Relaxed structures from a DFT study of interstitial H in amorphous Ga-Zn oxide (Ga:Zn = 2:1)

They can include metastable forms and reference structures, such as a clean host or a free molecule. Learned potentials proposed many of the starting structures, and made any amorphous part.

A periodic cell (Ga48HO96Zn24, charge +1), relaxed in HSE06:
169
Lattice="12.8389 0 0 0 12.8389 0 0 0 12.8389" pbc="T T T"
O 6.5 1.907 0.004
O 1.44 3.999 0.029
Zn 9.269 7.846 0.079
O 11.231 10.705 0.175
Ga 12.457 3.982 0.271
Zn 4.472 8.193 0.251
O 11.838 2.185 0.381
O 0.682 12.492 0.38
O 4.776 6.295 0.582
O 5.223 12.216 0.555
O 5.899 9.497 0.664
O 6.936 4.56 0.779
Ga 10.121 1.474 0.913
Zn 2.771 2.81 0.891
Zn 3.371 11.289 0.899
O 9.382 12.555 0.952
O 7.694 7.582 1.231
O 3.168 9.216 1.278
Ga 12.834 0.962 1.418
Ga 7.201 2.819 1.386
O 10.752 8.048 1.439
Ga 11.915 6.644 1.453
Ga 1.408 8.824 1.679
O 11.657 4.819 1.755
Ga 11.311 9.799 1.752
O 8.961 2.56 1.914
Ga 7.366 5.944 1.964
O 1.386 1.935 2.064
Ga 7.008 9.055 2.127
O 3.858 3.825 2.192
Ga 4.369 5.615 2.2
O 0.724 7.121 2.183
O 0.205 10.103 2.364
O 7.422 10.883 2.359
Zn 5.766 11.917 2.513
O 11.363 0.953 2.561
Ga 8.988 11.789 2.598
Zn 10.101 4.046 2.678
O 8.969 5.608 2.788
O 3.826 11.506 2.835
O 6.293 2.417 2.97
O 10.223 10.542 3.02
H 8.838 1.29 3.081
O 5.966 5.821 3.132
Zn 3.918 9.494 3.112
O 3.298 6.538 3.314
Ga 1.564 6.086 3.469
O 5.676 8.917 3.48
O 8.527 0.509 3.61
Ga 4.665 3.024 3.646
Ga 1.693 2.503 3.727
O 2.155 9.175 3.793
O 1.305 4.328 3.949
O 8.229 8.352 3.945
O 3.342 1.739 4.141
Ga 0.932 10.557 4.06
O 5.608 0.043 4.195
Ga 9.16 6.767 4.193
Ga 11.348 1.688 4.274
Ga 3.581 12.651 4.334
Ga 6.925 1.269 4.363
O 10.282 3.126 4.365
O 1.645 12.234 4.414
O 10.822 7.519 4.453
Zn 10.413 9.517 4.689
Zn 5.133 6.019 4.879
O 0.302 2.291 4.98
Ga 6.78 8.819 4.952
O 4.84 4.08 5.112
O 0.904 6.682 5.099
O 12.348 10.163 5.155
O 11.471 0.359 5.45
Zn 2.372 8.015 5.352
Zn 8.85 3.58 5.601
O 8.722 5.627 5.601
Ga 12.013 6.84 5.632
O 7.258 2.405 5.716
Ga 0.498 4.111 5.668
Zn 0.509 0.265 5.768
O 6.404 7.296 6.019
O 6.764 10.303 6
O 3.753 6.833 6.079
O 9.669 10.467 6.136
O 3.912 12.078 6.142
O 11.791 5.057 6.166
Zn 10.547 12.019 6.489
O 1.763 9.303 6.583
Zn 5.65 3.278 6.652
Ga 0.006 9.585 6.816
O 1.832 4.172 6.891
Ga 7.912 6.577 6.946
Ga 5.38 11.136 6.867
O 11.908 7.974 7.106
Ga 3.061 5.538 7.17
Zn 4.999 7.885 7.276
O 8.861 8.096 7.294
Zn 8.267 10.043 7.303
O 9.547 3.398 7.449
O 1.289 0.232 7.469
Ga 3.102 0.046 7.609
O 4.606 9.673 7.636
Ga 10.868 4.604 7.809
O 4.311 4.401 7.894
O 3.864 1.626 7.997
Zn 2.728 9.77 8.068
Ga 10.441 7.855 8.215
O 12.76 10.683 8.226
O 5.92 12.324 8.17
O 10.765 12.283 8.344
O 6.488 3.019 8.443
Zn 2.835 3.138 8.443
O 7.488 5.598 8.394
O 2.188 6.468 8.512
Ga 8.293 2.955 8.73
O 12.407 4.138 8.654
O 10.192 6.095 8.757
Zn 5.578 1.351 8.852
O 4.893 6.933 8.958
O 2.809 11.607 9.029
Zn 5.761 4.886 9.059
O 7.827 10.542 9.138
Ga 0.914 12.145 9.127
Ga 0.803 5.436 9.182
O 8.356 1.235 9.483
O 10.405 9.211 9.484
Ga 11.335 10.865 9.501
Ga 10.03 0.499 9.601
Zn 0.101 2.482 9.68
Ga 6.548 11.735 9.822
O 11.068 1.978 9.863
O 1.782 3.938 9.92
Ga 3.292 7.365 9.948
O 2.584 9.073 9.881
Ga 8.519 5.905 10.006
O 12.622 6.737 10.011
O 7.782 7.792 10.027
O 1.114 0.913 10.092
O 8.863 4.024 10.166
Ga 8.682 9.383 10.262
Ga 6.056 7.414 10.356
O 5.761 0.605 10.63
Ga 3.478 10.55 10.558
O 0.017 11.22 10.581
O 10.179 11.866 10.728
O 5.314 10.686 10.786
O 6.497 5.623 10.856
Ga 10.178 3.058 11.043
Ga 11.339 6.057 11.138
O 4.639 8.061 11.215
O 2.367 6.435 11.261
Zn 7.678 1.078 11.45
O 11.489 4.231 11.518
Ga 2.531 4.621 11.508
O 9.614 6.518 11.471
Zn 0.822 7.624 11.579
O 4.222 4.005 11.744
O 7.6 11.848 11.66
Zn 1.901 0.386 11.754
O 2.674 11.365 11.959
O 9.334 1.876 12.117
O 8.871 9.581 12.073
Ga 5.027 0.944 12.327
Ga 9.522 11.337 12.337
Ga 5.594 5.005 12.351
Ga 0.158 10.899 12.376
Ga 6.196 10.925 12.453
O 3.317 1.379 12.607
O 12.443 6.4 12.58
O 0.733 9.148 12.752

A periodic cell (Ga48HO96Zn24, charge -1), relaxed in r2SCAN:
169
Lattice="12.8389 0 0 0 12.8389 0 0 0 12.8389" pbc="T T T"
O 1.428 4.056 0.091
Zn 9.282 7.811 0.055
Zn 4.448 8.219 0.25
O 11.192 10.756 0.222
Ga 12.451 3.939 0.307
O 11.864 2.159 0.411
O 0.72 12.499 0.473
O 4.819 6.353 0.636
O 5.27 12.259 0.554
O 5.889 9.522 0.675
O 6.915 4.591 0.782
Ga 10.102 1.413 0.855
Zn 2.778 2.87 0.907
Zn 3.37 11.362 0.92
O 9.223 12.537 0.933
O 7.696 7.586 1.211
Ga 7.263 2.845 1.335
O 3.169 9.252 1.278
Ga 11.924 6.662 1.427
O 10.73 8.054 1.444
Ga 12.823 0.967 1.508
O 9.051 2.709 1.661
Ga 1.407 8.859 1.698
O 11.686 4.845 1.778
Ga 11.287 9.803 1.779
Ga 7.363 5.956 1.972
O 1.347 1.998 2.137
Ga 7.014 9.056 2.123
O 3.917 3.842 2.211
Ga 4.38 5.645 2.242
O 0.736 7.143 2.155
O 11.21 0.783 2.445
O 0.18 10.121 2.402
O 7.423 10.872 2.386
Zn 5.8 11.95 2.493
Ga 8.979 11.809 2.638
Zn 10.124 4.044 2.657
O 8.981 5.62 2.776
O 3.856 11.53 2.822
O 6.421 2.41 2.942
Zn 3.932 9.519 3.106
O 10.213 10.538 3.059
O 5.985 5.836 3.182
O 3.289 6.572 3.343
Ga 1.543 6.101 3.463
O 5.665 8.898 3.477
Ga 4.782 3.001 3.622
O 8.741 0.395 3.836
Ga 1.754 2.522 3.808
O 2.163 9.239 3.788
O 8.22 8.364 3.927
O 1.304 4.364 3.994
Ga 10.459 1.274 4.084
O 3.446 1.734 4.07
Ga 0.942 10.63 4.083
O 5.702 0.057 4.167
Ga 9.157 6.779 4.182
Ga 7.101 1.225 4.319
O 10.134 3.043 4.304
Ga 3.612 12.678 4.312
O 10.811 7.547 4.447
O 1.645 12.317 4.38
Zn 10.432 9.526 4.721
Zn 5.135 5.994 4.931
O 0.876 6.811 5.035
Ga 6.772 8.81 4.95
O 4.857 4.057 5.111
O 12.361 10.248 5.207
O 0.732 2.33 5.319
Zn 2.41 8.035 5.319
O 11.383 0.468 5.402
Zn 8.774 3.608 5.563
O 8.715 5.635 5.591
Ga 12.004 6.823 5.612
Zn 0.443 0.441 5.723
O 7.232 2.381 5.713
Ga 0.529 4.122 5.743
O 6.41 7.295 6.033
O 6.781 10.299 5.999
O 11.737 5.037 6.106
O 3.788 6.883 6.104
O 3.936 12.06 6.096
O 9.778 10.435 6.239
Zn 10.708 11.989 6.496
O 1.814 9.309 6.579
Zn 5.57 3.179 6.66
Ga 0.047 9.566 6.827
Ga 5.391 11.15 6.866
Ga 7.913 6.561 6.963
O 1.587 4.703 7.107
O 11.915 7.955 7.088
Ga 3.123 5.706 7.343
Zn 5.045 7.94 7.301
O 8.85 8.102 7.258
Zn 8.283 10.05 7.295
O 9.495 3.394 7.4
O 1.219 12.711 7.369
Ga 3.027 0.02 7.535
O 4.62 9.706 7.685
O 3.838 1.614 7.844
Ga 10.818 4.604 7.76
H 1.147 2.323 7.941
O 4.217 4.348 7.91
Zn 2.717 9.732 8.121
Ga 10.437 7.863 8.185
O 5.971 12.338 8.153
Zn 2.603 3.079 8.332
O 6.454 2.976 8.449
O 7.452 5.558 8.388
O 12.831 10.451 8.379
O 10.944 12.245 8.365
O 2.243 6.671 8.647
Ga 8.277 2.892 8.693
O 10.12 6.107 8.694
Zn 5.468 1.325 8.828
O 12.252 4.236 8.775
O 4.901 6.918 8.95
Zn 5.719 4.825 9.042
Ga 0.805 5.464 9.032
O 2.857 11.619 9.029
O 7.822 10.503 9.123
Ga 0.919 12.059 9.158
Zn 0.168 2.362 9.291
O 8.39 1.156 9.407
O 10.396 9.158 9.508
Ga 11.366 10.784 9.549
Ga 10.093 0.454 9.59
O 11.147 1.939 9.759
Ga 6.586 11.749 9.808
O 1.812 4.119 9.931
Ga 8.556 5.852 9.971
O 12.64 6.772 9.971
O 7.806 7.742 10.002
O 2.606 9.14 9.97
O 1.119 0.819 10.114
O 8.891 3.958 10.135
Ga 3.316 7.427 10.051
Ga 6.088 7.348 10.338
Ga 8.673 9.351 10.262
O 5.736 0.641 10.613
Ga 3.507 10.637 10.568
O 0.005 11.203 10.657
O 10.146 11.789 10.695
O 6.453 5.548 10.848
O 5.34 10.707 10.776
Ga 10.276 3.006 10.967
Ga 11.379 6.037 11.095
O 4.73 8.074 11.226
Zn 7.693 1.096 11.385
O 9.631 6.491 11.443
Ga 2.47 4.729 11.538
O 2.434 6.575 11.458
Zn 0.808 7.691 11.546
O 11.447 4.237 11.596
O 7.591 11.858 11.606
Zn 1.887 0.422 11.787
O 4.129 4.018 11.9
O 9.465 1.692 11.952
O 2.715 11.427 11.987
O 8.841 9.561 12.079
Ga 5.034 0.989 12.327
Ga 9.479 11.334 12.335
Ga 5.548 5.018 12.382
Ga 6.201 10.938 12.447
O 12.427 6.481 12.545
Ga 0.138 10.938 12.451
O 3.317 1.365 12.703
O 6.539 1.958 12.772
O 0.71 9.187 12.784

A periodic cell (Ga48HO96Zn24, charge -1), relaxed in HSE06:
169
Lattice="12.8389 0 0 0 12.8389 0 0 0 12.8389" pbc="T T T"
O 1.415 4.049 0.087
Zn 9.284 7.811 0.057
O 11.194 10.742 0.223
Ga 12.443 3.938 0.312
Zn 4.463 8.217 0.251
O 11.854 2.164 0.418
O 0.695 12.5 0.457
O 4.814 6.348 0.644
O 5.269 12.253 0.555
O 5.899 9.523 0.677
O 6.901 4.59 0.788
Ga 10.097 1.414 0.855
Zn 2.783 2.869 0.892
Zn 3.381 11.355 0.919
O 9.237 12.53 0.928
O 7.7 7.587 1.219
Ga 7.256 2.846 1.333
O 3.167 9.25 1.279
Ga 11.939 6.662 1.422
O 10.748 8.05 1.439
Ga 12.819 0.97 1.499
O 9.043 2.709 1.652
Ga 1.408 8.856 1.683
O 11.682 4.853 1.772
Ga 11.297 9.797 1.779
Ga 7.355 5.957 1.972
O 1.345 1.989 2.136
Ga 7.017 9.057 2.132
O 3.918 3.834 2.214
Ga 4.379 5.633 2.243
O 0.748 7.141 2.15
O 11.211 0.787 2.439
O 0.189 10.107 2.404
O 7.431 10.872 2.38
Zn 5.804 11.943 2.504
Zn 10.113 4.049 2.649
Ga 8.986 11.805 2.631
O 8.966 5.621 2.785
O 3.86 11.535 2.83
O 6.42 2.407 2.938
O 10.216 10.532 3.049
Zn 3.927 9.527 3.105
O 5.979 5.844 3.176
O 3.291 6.548 3.349
Ga 1.545 6.1 3.462
O 5.666 8.916 3.478
Ga 4.783 2.991 3.619
O 8.746 0.392 3.825
Ga 1.753 2.527 3.799
O 2.174 9.235 3.808
O 8.201 8.358 3.922
O 1.3 4.364 3.99
Ga 10.463 1.272 4.076
O 3.44 1.734 4.065
Ga 0.952 10.618 4.082
O 5.705 0.071 4.164
Ga 9.147 6.786 4.182
Ga 7.11 1.226 4.31
O 10.136 3.037 4.291
Ga 3.608 12.681 4.314
O 1.65 12.303 4.383
O 10.795 7.551 4.463
Zn 10.452 9.547 4.728
Zn 5.117 5.992 4.923
Ga 6.765 8.814 4.949
O 0.861 6.806 5.021
O 4.875 4.048 5.101
O 12.378 10.233 5.202
O 0.736 2.336 5.309
Zn 2.39 8.024 5.337
O 11.382 0.462 5.392
Zn 8.794 3.61 5.564
O 8.707 5.645 5.591
Ga 11.997 6.824 5.61
Zn 0.446 0.447 5.716
O 7.251 2.379 5.699
Ga 0.539 4.125 5.742
O 6.405 7.302 6.03
O 6.775 10.302 5.996
O 11.748 5.039 6.109
O 3.782 6.874 6.112
O 3.945 12.084 6.102
O 9.775 10.455 6.236
Zn 10.678 12.023 6.518
Zn 5.599 3.182 6.646
O 1.798 9.279 6.61
Ga 0.041 9.566 6.83
Ga 5.393 11.159 6.863
Ga 7.907 6.57 6.958
O 1.59 4.711 7.103
O 11.902 7.962 7.08
Zn 5.038 7.934 7.301
O 8.836 8.109 7.267
Zn 8.278 10.06 7.288
O 9.504 3.408 7.406
Ga 3.129 5.698 7.353
O 1.224 12.723 7.369
Ga 3.026 0.025 7.543
O 4.617 9.708 7.652
Ga 10.83 4.611 7.76
O 3.843 1.6 7.886
H 1.15 2.33 7.933
O 4.229 4.345 7.905
Zn 2.731 9.739 8.119
Ga 10.429 7.877 8.173
O 5.983 12.327 8.159
Zn 2.619 3.075 8.348
O 6.471 2.975 8.435
O 7.454 5.579 8.393
O 12.799 10.488 8.354
O 10.912 12.262 8.38
Ga 8.29 2.901 8.696
O 10.123 6.119 8.673
O 2.254 6.657 8.658
Zn 5.494 1.319 8.83
O 12.255 4.246 8.779
O 4.9 6.923 8.95
Zn 5.729 4.815 9.04
Ga 0.815 5.46 9.037
O 2.847 11.615 9.027
O 7.814 10.49 9.131
Ga 0.913 12.057 9.149
Zn 0.167 2.36 9.297
O 8.397 1.175 9.418
O 10.387 9.17 9.494
Ga 11.351 10.799 9.545
Ga 10.091 0.471 9.615
O 11.141 1.954 9.77
Ga 6.579 11.732 9.815
O 1.818 4.12 9.938
Ga 8.585 5.867 9.95
O 12.647 6.762 9.974
O 7.803 7.728 10.026
O 2.622 9.137 9.966
O 1.099 0.804 10.114
O 8.896 3.974 10.13
Ga 3.325 7.426 10.054
Ga 6.086 7.321 10.34
Ga 8.669 9.339 10.259
O 5.744 0.631 10.619
Ga 3.496 10.64 10.569
O 0.001 11.182 10.644
O 10.154 11.805 10.71
O 6.415 5.528 10.85
O 5.326 10.712 10.784
Ga 10.268 3.018 10.973
Ga 11.392 6.035 11.101
O 4.739 8.065 11.227
Zn 7.692 1.085 11.394
O 9.648 6.501 11.428
Ga 2.459 4.732 11.547
O 2.439 6.573 11.455
Zn 0.814 7.689 11.542
O 11.437 4.242 11.609
O 7.588 11.843 11.607
Zn 1.885 0.415 11.784
O 4.104 4.015 11.943
O 9.462 1.702 11.954
O 2.711 11.423 11.989
O 8.856 9.558 12.068
Ga 5.035 0.978 12.327
Ga 9.486 11.324 12.336
Ga 5.531 5.013 12.39
Ga 0.127 10.935 12.439
Ga 6.196 10.937 12.448
O 12.437 6.481 12.544
O 3.321 1.359 12.689
O 6.535 1.946 12.781
O 0.713 9.191 12.779

A periodic cell (Ga48HO96Zn24, charge -1), relaxed in r2SCAN:
169
Lattice="12.8389 0 0 0 12.8389 0 0 0 12.8389" pbc="T T T"
O 1.432 4.018 0.032
Zn 9.224 7.823 0.121
Ga 12.432 3.987 0.236
O 11.223 10.754 0.195
Zn 4.442 8.202 0.265
O 11.863 2.18 0.371
O 0.719 12.504 0.423
O 5.243 12.245 0.536
O 4.733 6.316 0.612
O 5.853 9.528 0.689
O 6.897 4.587 0.79
Ga 10.111 1.385 0.877
Zn 2.765 2.847 0.916
Zn 3.379 11.296 0.898
O 9.24 12.503 0.944
O 7.62 7.588 1.236
Ga 7.277 2.839 1.326
O 3.142 9.229 1.269
Ga 11.868 6.64 1.404
O 10.726 8.064 1.441
Ga 12.829 0.983 1.453
O 9.068 2.718 1.629
Ga 1.386 8.802 1.693
O 11.678 4.816 1.754
Ga 11.294 9.805 1.752
Ga 7.361 5.945 1.988
O 1.391 1.942 2.092
O 3.973 3.823 2.155
O 0.672 7.103 2.169
Ga 6.976 9.052 2.154
Ga 4.333 5.652 2.252
O 0.196 10.129 2.342
O 11.237 0.813 2.437
O 7.422 10.853 2.386
Zn 5.803 11.926 2.467
Zn 10.113 4.049 2.65
Ga 8.978 11.782 2.645
O 9.004 5.65 2.751
O 3.878 11.474 2.818
O 6.483 2.402 2.954
O 10.229 10.529 3.038
Zn 3.895 9.464 3.114
O 5.95 5.852 3.165
O 3.204 6.595 3.287
Ga 1.485 6.037 3.473
O 5.639 8.895 3.511
Ga 4.848 3.019 3.589
Ga 1.885 2.435 3.748
O 2.104 9.169 3.745
O 8.768 0.387 3.824
O 1.471 4.272 3.945
O 8.2 8.355 3.947
O 3.578 1.681 3.962
Ga 0.962 10.63 4.017
Ga 10.465 1.294 4.076
Ga 9.153 6.773 4.202
O 5.756 12.837 4.164
Ga 7.129 1.197 4.327
O 10.093 3.055 4.302
Ga 3.681 12.645 4.299
O 10.814 7.562 4.423
O 1.715 12.277 4.361
Zn 10.431 9.52 4.703
Zn 5.241 5.993 4.963
Ga 6.763 8.813 4.975
O 4.907 4.058 5.094
O 0.821 6.67 5.115
O 12.355 10.412 5.151
O 1.008 2.161 5.303
Zn 2.329 7.996 5.311
O 11.386 0.528 5.42
O 8.464 5.6 5.488
Zn 8.793 3.624 5.618
H 11.999 4.351 5.643
Zn 0.452 0.353 5.653
O 7.275 2.339 5.734
Ga 0.628 3.934 5.672
Ga 11.963 6.949 5.722
O 3.771 6.877 6.051
O 6.398 7.314 6.088
O 6.782 10.27 6.054
O 9.677 10.496 6.118
O 3.965 12.11 6.12
Zn 10.639 12.018 6.44
O 1.839 9.422 6.468
Zn 5.681 3.217 6.634
Ga 0.082 9.769 6.771
O 10.896 6.036 6.882
Ga 5.401 11.147 6.89
O 1.78 4.361 7.047
Ga 7.927 6.542 6.979
O 11.969 8.248 7.073
Ga 3.112 5.629 7.213
Zn 4.988 7.953 7.293
Zn 8.344 9.968 7.313
O 1.201 0.114 7.416
O 8.912 8.024 7.372
Ga 3.017 0.052 7.527
O 9.464 3.427 7.494
O 4.585 9.722 7.698
O 3.803 1.634 7.934
O 4.34 4.424 7.869
Ga 10.72 4.638 8.033
Zn 2.671 9.777 8.074
Ga 10.565 7.629 8.17
O 5.98 12.333 8.173
O 10.888 12.201 8.324
Zn 2.828 3.177 8.406
O 7.535 5.56 8.447
O 0.084 10.595 8.358
O 6.442 2.97 8.458
O 2.223 6.56 8.549
O 12.372 4.127 8.588
Zn 5.486 1.312 8.841
Ga 8.247 2.863 8.758
Zn 5.782 4.881 9.044
O 4.903 6.957 8.961
O 2.824 11.66 9.023
Ga 0.802 5.435 9.063
O 7.851 10.457 9.126
Ga 0.907 12.173 9.151
O 10.178 6.039 9.288
O 8.357 1.105 9.419
O 10.478 9.088 9.478
Ga 11.394 10.753 9.509
Ga 10.065 0.409 9.568
Zn 0.09 2.506 9.636
O 11.061 1.944 9.76
Ga 6.62 11.709 9.805
O 1.775 3.977 9.894
O 2.59 9.12 9.893
O 12.642 6.714 9.971
Ga 3.288 7.404 9.986
O 1.137 0.965 10.086
O 7.808 7.746 10.126
Ga 8.44 5.823 10.216
Ga 8.767 9.319 10.244
O 8.761 3.879 10.267
Ga 6.062 7.434 10.363
Ga 3.495 10.612 10.527
O 5.736 0.618 10.621
O 0 11.302 10.645
O 10.14 11.741 10.666
O 5.333 10.681 10.753
O 6.468 5.611 10.876
Ga 10.194 2.962 11.033
Ga 11.225 6.027 11.04
O 4.649 8.072 11.235
O 2.378 6.486 11.327
Zn 7.675 1.055 11.402
O 11.487 4.18 11.453
Ga 2.498 4.658 11.498
Zn 0.758 7.6 11.556
O 7.585 11.828 11.606
O 4.192 4.021 11.724
Zn 1.89 0.42 11.771
O 9.515 6.339 11.752
O 9.455 1.602 11.98
O 2.703 11.409 11.955
O 8.874 9.552 12.075
Ga 5.028 0.981 12.316
Ga 9.5 11.317 12.328
Ga 5.543 5.017 12.385
Ga 0.164 10.911 12.421
Ga 6.183 10.92 12.432
O 12.357 6.384 12.514
O 3.315 1.409 12.631
O 0.707 9.132 12.748
O 6.534 1.94 12.785

A periodic cell (Ga48HO96Zn24, charge -1), relaxed in HSE06:
169
Lattice="12.8389 0 0 0 12.8389 0 0 0 12.8389" pbc="T T T"
O 1.426 4.014 0.025
Zn 9.224 7.827 0.131
Ga 12.428 3.995 0.239
O 11.226 10.74 0.199
Zn 4.458 8.2 0.269
O 11.855 2.192 0.376
O 0.694 12.507 0.401
O 5.241 12.241 0.536
O 4.728 6.309 0.616
O 5.864 9.529 0.692
O 6.888 4.588 0.794
Ga 10.105 1.393 0.878
Zn 2.761 2.838 0.907
Zn 3.39 11.287 0.896
O 9.254 12.5 0.938
O 7.622 7.59 1.247
Ga 7.269 2.842 1.325
O 3.143 9.227 1.271
Ga 12.822 0.986 1.437
Ga 11.879 6.643 1.406
O 10.74 8.063 1.443
O 9.058 2.719 1.629
Ga 1.39 8.802 1.692
O 11.677 4.825 1.751
Ga 11.304 9.801 1.758
Ga 7.354 5.947 1.991
O 1.394 1.921 2.082
O 3.969 3.812 2.157
Ga 4.33 5.637 2.249
O 0.682 7.103 2.165
Ga 6.981 9.053 2.165
O 0.204 10.119 2.349
O 11.238 0.821 2.426
O 7.429 10.857 2.38
Zn 5.806 11.923 2.478
Zn 10.105 4.054 2.647
Ga 8.984 11.782 2.637
O 8.991 5.652 2.76
O 3.883 11.482 2.825
O 6.476 2.402 2.949
O 10.23 10.528 3.03
Zn 3.893 9.477 3.113
O 5.941 5.857 3.157
O 3.203 6.564 3.292
Ga 1.481 6.031 3.471
O 5.639 8.913 3.514
Ga 4.841 3.006 3.588
Ga 1.872 2.434 3.732
O 8.773 0.389 3.81
O 2.113 9.161 3.756
O 1.45 4.266 3.926
O 8.178 8.35 3.937
O 3.562 1.681 3.966
Ga 0.971 10.614 4.023
Ga 10.474 1.291 4.069
O 5.758 0.019 4.161
Ga 9.146 6.784 4.202
Ga 7.139 1.203 4.316
O 10.111 3.05 4.296
Ga 3.676 12.648 4.304
O 10.799 7.573 4.438
O 1.722 12.256 4.372
Zn 10.458 9.55 4.712
Zn 5.22 5.99 4.952
Ga 6.757 8.814 4.975
O 4.923 4.047 5.086
O 0.803 6.663 5.103
O 12.372 10.381 5.149
O 0.967 2.158 5.263
Zn 2.309 7.981 5.323
O 11.382 0.502 5.401
O 8.467 5.608 5.488
Zn 8.82 3.626 5.62
Zn 0.453 0.35 5.652
O 7.297 2.341 5.719
Ga 0.633 3.929 5.662
H 12.008 4.377 5.67
Ga 11.951 6.946 5.721
O 6.784 10.272 6.048
O 3.761 6.864 6.059
O 6.395 7.316 6.082
O 9.685 10.508 6.13
O 3.977 12.122 6.125
O 1.826 9.395 6.491
Zn 10.604 12.053 6.475
Zn 5.708 3.216 6.621
Ga 0.077 9.754 6.778
O 10.882 6.039 6.876
Ga 5.411 11.153 6.886
O 1.818 4.322 7.011
Ga 7.924 6.546 6.971
O 11.967 8.235 7.08
Ga 3.112 5.612 7.216
Zn 4.983 7.939 7.29
Zn 8.342 9.971 7.31
O 1.216 0.124 7.413
O 8.901 8.026 7.377
Ga 3.026 0.053 7.533
O 9.477 3.44 7.504
O 4.593 9.72 7.664
O 4.353 4.424 7.87
O 3.811 1.618 7.971
Ga 10.733 4.652 8.034
Zn 2.696 9.787 8.065
Ga 10.553 7.635 8.164
O 5.989 12.322 8.181
O 0.045 10.634 8.329
O 10.861 12.227 8.347
O 6.461 2.968 8.447
Zn 2.84 3.178 8.394
O 7.536 5.578 8.448
O 2.22 6.536 8.549
O 12.386 4.147 8.583
Zn 5.509 1.307 8.847
Ga 8.261 2.874 8.763
Zn 5.795 4.872 9.043
O 4.896 6.96 8.963
O 2.817 11.652 9.018
Ga 0.804 5.441 9.099
O 7.851 10.454 9.133
Ga 0.902 12.17 9.138
O 10.185 6.052 9.284
O 8.366 1.128 9.434
O 10.468 9.104 9.466
Ga 11.379 10.768 9.507
Ga 10.065 0.432 9.6
Zn 0.086 2.509 9.637
O 11.056 1.967 9.774
Ga 6.613 11.694 9.812
O 1.774 3.97 9.896
O 2.608 9.115 9.88
O 12.639 6.717 9.987
Ga 3.289 7.399 9.984
O 1.114 0.949 10.082
O 7.796 7.748 10.135
Ga 8.445 5.837 10.207
Ga 8.763 9.313 10.242
O 8.764 3.898 10.266
Ga 6.056 7.42 10.361
Ga 3.486 10.61 10.527
O 5.743 0.607 10.628
O 0.006 11.27 10.63
O 10.155 11.764 10.688
O 5.321 10.68 10.76
O 6.464 5.608 10.877
Ga 10.184 2.981 11.042
Ga 11.223 6.035 11.047
O 4.649 8.057 11.238
O 2.372 6.474 11.31
Zn 7.675 1.043 11.413
O 11.476 4.193 11.465
Ga 2.496 4.651 11.497
Zn 0.759 7.596 11.568
O 7.581 11.814 11.608
O 4.189 4.029 11.734
O 9.517 6.357 11.739
Zn 1.89 0.412 11.763
O 9.451 1.621 11.986
O 2.705 11.405 11.954
O 8.891 9.551 12.066
Ga 5.03 0.973 12.315
Ga 9.509 11.309 12.331
Ga 5.54 5.023 12.385
Ga 0.154 10.907 12.41
Ga 6.178 10.92 12.434
O 12.355 6.385 12.518
O 3.32 1.409 12.609
O 6.531 1.929 12.795
O 0.713 9.137 12.752
